Relaxed structures from a DFT study of interstitial O at the asymmetric 48.9° grain boundary (1 -4 0)/(-10 -2 7) (Σ51) in bcc Mo

They can include metastable forms and reference structures, such as a clean host or a free molecule. Learned potentials proposed many of the starting structures, and made any amorphous part.

The boundary with its guests taken out again (Mo255), relaxed in r2SCAN:
255
Lattice="9.4523 0 0.0043 0 12.991 0.0075 -4.1625 -1.9126 32.981" pbc="T T T"
Mo 0.786 4.011 0.195
Mo 3.939 4.013 0.182
Mo 7.09 4.013 0.19
Mo 2.361 12.036 0.575
Mo 5.512 12.034 0.578
Mo 8.663 12.036 0.569
Mo 0.789 7.071 0.942
Mo 3.941 7.07 0.952
Mo 7.092 7.064 0.97
Mo 2.362 2.103 1.332
Mo 5.515 2.1 1.344
Mo 8.663 2.097 1.352
Mo 0.784 10.128 1.704
Mo 3.933 10.128 1.709
Mo 7.083 10.121 1.728
Mo 2.367 5.165 2.079
Mo 5.519 5.157 2.111
Mo 8.667 5.153 2.124
Mo 0.779 0.186 2.494
Mo 3.935 0.186 2.485
Mo 7.087 0.19 2.488
Mo 2.368 8.222 2.868
Mo 5.518 8.207 2.889
Mo 8.666 8.215 2.86
Mo 3.941 3.252 3.23
Mo 7.092 3.253 3.247
Mo 0.78 3.245 3.254
Mo 2.354 11.281 3.643
Mo 5.504 11.272 3.642
Mo 8.655 11.282 3.612
Mo 0.783 6.314 3.984
Mo 3.958 6.305 4.009
Mo 7.095 6.297 4.062
Mo 2.342 1.34 4.376
Mo 5.514 1.331 4.382
Mo 8.661 1.318 4.424
Mo 0.787 9.381 4.716
Mo 3.927 9.376 4.749
Mo 7.064 9.35 4.773
Mo 2.375 4.412 5.051
Mo 5.525 4.419 5.172
Mo 8.654 4.404 5.201
Mo 7.063 12.436 5.548
Mo 0.777 12.433 5.567
Mo 3.939 12.417 5.552
Mo 2.413 7.456 5.884
Mo 8.653 7.457 5.912
Mo 5.561 7.407 5.999
Mo 3.976 2.46 6.21
Mo 7.082 2.462 6.224
Mo 0.684 2.482 6.327
Mo 8.592 10.51 6.54
Mo 5.382 10.487 6.686
Mo 2.321 10.639 6.775
Mo 0.853 5.644 6.952
Mo 3.979 5.608 7.101
Mo 7.177 5.516 7.271
Mo 2.485 0.628 7.389
Mo 5.502 0.634 7.528
Mo -0.72 0.455 7.61
Mo 0.875 8.623 7.605
Mo 3.928 8.576 7.73
Mo 2.409 3.617 7.816
Mo 7.031 8.617 7.879
Mo 5.399 3.589 8.116
Mo 6.784 11.565 8.426
Mo 7.863 2.716 8.708
Mo -0.53 7.152 8.986
Mo -0.389 10.453 9.081
Mo 0.276 4.657 9.239
Mo 0.964 2.047 9.353
Mo 1.539 12.384 9.393
Mo 2.573 7.039 9.451
Mo 2.186 9.798 9.615
Mo 3.711 1.749 9.723
Mo 4.175 12.131 9.717
Mo 3.211 4.493 9.945
Mo 5.305 6.751 9.925
Mo 4.862 9.445 9.986
Mo 6.32 1.319 10.358
Mo 5.84 4.072 10.518
Mo 7.4 9.026 10.728
Mo 6.902 11.695 10.85
Mo 7.787 6.229 10.975
Mo -0.534 0.918 11.134
Mo -1.054 3.585 11.138
Mo 0.536 8.571 11.367
Mo 0.078 11.297 11.413
Mo 1.04 5.944 11.517
Mo 1.603 3.237 11.703
Mo 2.16 0.586 11.765
Mo 2.712 10.908 11.893
Mo 3.208 8.198 11.959
Mo 3.703 5.606 12.15
Mo 4.742 0.221 12.342
Mo 4.24 2.847 12.293
Mo 5.269 10.511 12.508
Mo 5.783 7.854 12.593
Mo 6.306 5.18 12.839
Mo 6.836 2.46 12.95
Mo 7.37 -0.164 13.097
Mo -1.536 10.098 13.218
Mo -1.03 7.465 13.3
Mo -0.499 4.767 13.471
Mo 0.036 2.087 13.582
Mo 0.568 -0.567 13.716
Mo 1.102 9.722 13.814
Mo 1.597 7.074 13.928
Mo 2.129 4.402 14.071
Mo 2.659 1.721 14.202
Mo 3.19 12.04 14.31
Mo 3.703 9.363 14.428
Mo 4.22 6.706 14.567
Mo 4.744 4.024 14.706
Mo 5.268 1.343 14.841
Mo 5.797 11.664 14.946
Mo 6.317 8.987 15.07
Mo 6.851 6.32 15.208
Mo 7.378 3.631 15.36
Mo -1.542 0.961 15.491
Mo -1.018 11.271 15.602
Mo -0.49 8.6 15.734
Mo 0.03 5.931 15.853
Mo 0.555 3.255 16.003
Mo 1.087 0.581 16.121
Mo 1.604 10.898 16.24
Mo 2.13 8.222 16.361
Mo 2.652 5.549 16.492
Mo 3.175 2.876 16.623
Mo 3.701 0.2 16.744
Mo 4.218 10.517 16.863
Mo 4.749 7.842 16.981
Mo 5.275 5.166 17.131
Mo 5.795 2.497 17.25
Mo 6.323 -0.174 17.382
Mo 6.847 10.136 17.493
Mo -2.073 7.466 17.624
Mo -1.546 4.777 17.776
Mo -1.012 2.111 17.914
Mo -0.493 -0.566 18.038
Mo 0.037 9.755 18.143
Mo 0.56 7.073 18.278
Mo 1.084 4.391 18.417
Mo 1.601 1.734 18.556
Mo 2.115 -0.943 18.674
Mo 2.646 9.377 18.782
Mo 3.176 6.695 18.913
Mo 3.707 4.023 19.056
Mo 4.203 1.375 19.17
Mo 4.737 11.665 19.268
Mo 5.269 9.011 19.402
Mo 5.804 6.33 19.513
Mo 6.335 3.633 19.684
Mo 6.841 0.999 19.766
Mo -2.065 11.261 19.887
Mo -1.531 8.638 20.034
Mo -1.001 5.917 20.145
Mo -0.479 3.244 20.391
Mo 0.035 0.586 20.476
Mo 0.563 10.876 20.642
Mo 1.064 8.251 20.691
Mo 1.602 5.491 20.834
Mo 2.097 2.899 21.025
Mo 2.593 0.19 21.091
Mo 3.144 10.511 21.219
Mo 3.701 7.861 21.281
Mo 4.265 5.154 21.467
Mo 5.227 -0.2 21.571
Mo 4.769 2.526 21.617
Mo 6.359 7.512 21.846
Mo 5.839 10.179 21.85
Mo -2.482 4.868 22.009
Mo -1.597 -0.597 22.134
Mo -2.096 2.071 22.256
Mo -0.535 7.025 22.466
Mo -1.015 9.778 22.626
Mo 0.443 1.652 22.998
Mo 2.094 6.605 23.039
Mo 0 4.347 23.059
Mo 1.13 -1.034 23.267
Mo 1.594 9.348 23.261
Mo 3.119 1.3 23.369
Mo 2.732 4.058 23.533
Mo 3.766 -1.287 23.591
Mo 4.341 9.051 23.631
Mo 5.029 6.44 23.745
Mo 5.693 0.644 23.903
Mo 5.835 3.945 23.998
Mo -2.558 8.382 24.276
Mo -1.479 -0.468 24.558
Mo -0.095 7.508 24.868
Mo -1.726 2.481 25.105
Mo 2.896 7.48 25.168
Mo 1.377 2.521 25.254
Mo 4.43 2.474 25.379
Mo 6.024 10.643 25.374
Mo -0.197 10.464 25.456
Mo 2.819 10.469 25.595
Mo -1.872 5.581 25.713
Mo 1.326 5.489 25.883
Mo 4.451 5.454 26.032
Mo 2.984 0.459 26.209
Mo -0.077 0.611 26.298
Mo -3.287 0.587 26.444
Mo 4.621 8.615 26.657
Mo -1.777 8.635 26.76
Mo 1.329 8.637 26.774
Mo -0.256 3.691 26.985
Mo -3.348 3.64 27.072
Mo 2.892 3.641 27.1
Mo -1.758 -1.339 27.436
Mo 1.366 -1.32 27.432
Mo 4.528 -1.336 27.417
Mo -3.349 6.694 27.783
Mo -0.221 6.679 27.812
Mo 2.93 6.686 27.933
Mo -1.759 1.748 28.211
Mo 1.378 1.722 28.235
Mo 4.518 1.716 28.268
Mo -3.356 9.78 28.56
Mo -0.209 9.766 28.602
Mo 2.963 9.757 28.608
Mo -1.79 4.8 28.922
Mo 1.346 4.792 28.975
Mo 4.522 4.783 29
Mo -0.199 -0.174 29.342
Mo 2.951 -0.184 29.341
Mo -3.35 -0.185 29.372
Mo -1.787 7.844 29.737
Mo 4.525 7.853 29.73
Mo 1.364 7.845 29.754
Mo -3.361 2.882 30.124
Mo -0.214 2.891 30.095
Mo 2.937 2.876 30.116
Mo -1.782 10.908 30.496
Mo 1.37 10.911 30.499
Mo 4.525 10.911 30.49
Mo -3.362 5.944 30.86
Mo -0.214 5.941 30.873
Mo 2.938 5.932 30.905
Mo -1.778 0.976 31.256
Mo 1.371 0.97 31.275
Mo 4.521 0.969 31.28
Mo -3.358 9 31.632
Mo -0.21 8.997 31.64
Mo 2.942 8.995 31.652
Mo -1.787 4.034 32.014
Mo 1.364 4.028 32.032
Mo 4.516 4.026 32.042
Mo -3.358 -0.938 32.415
Mo -0.207 -0.937 32.406
Mo 2.944 -0.939 32.409
Mo -1.785 7.084 32.794
Mo 1.366 7.084 32.802
Mo 4.519 7.087 32.789
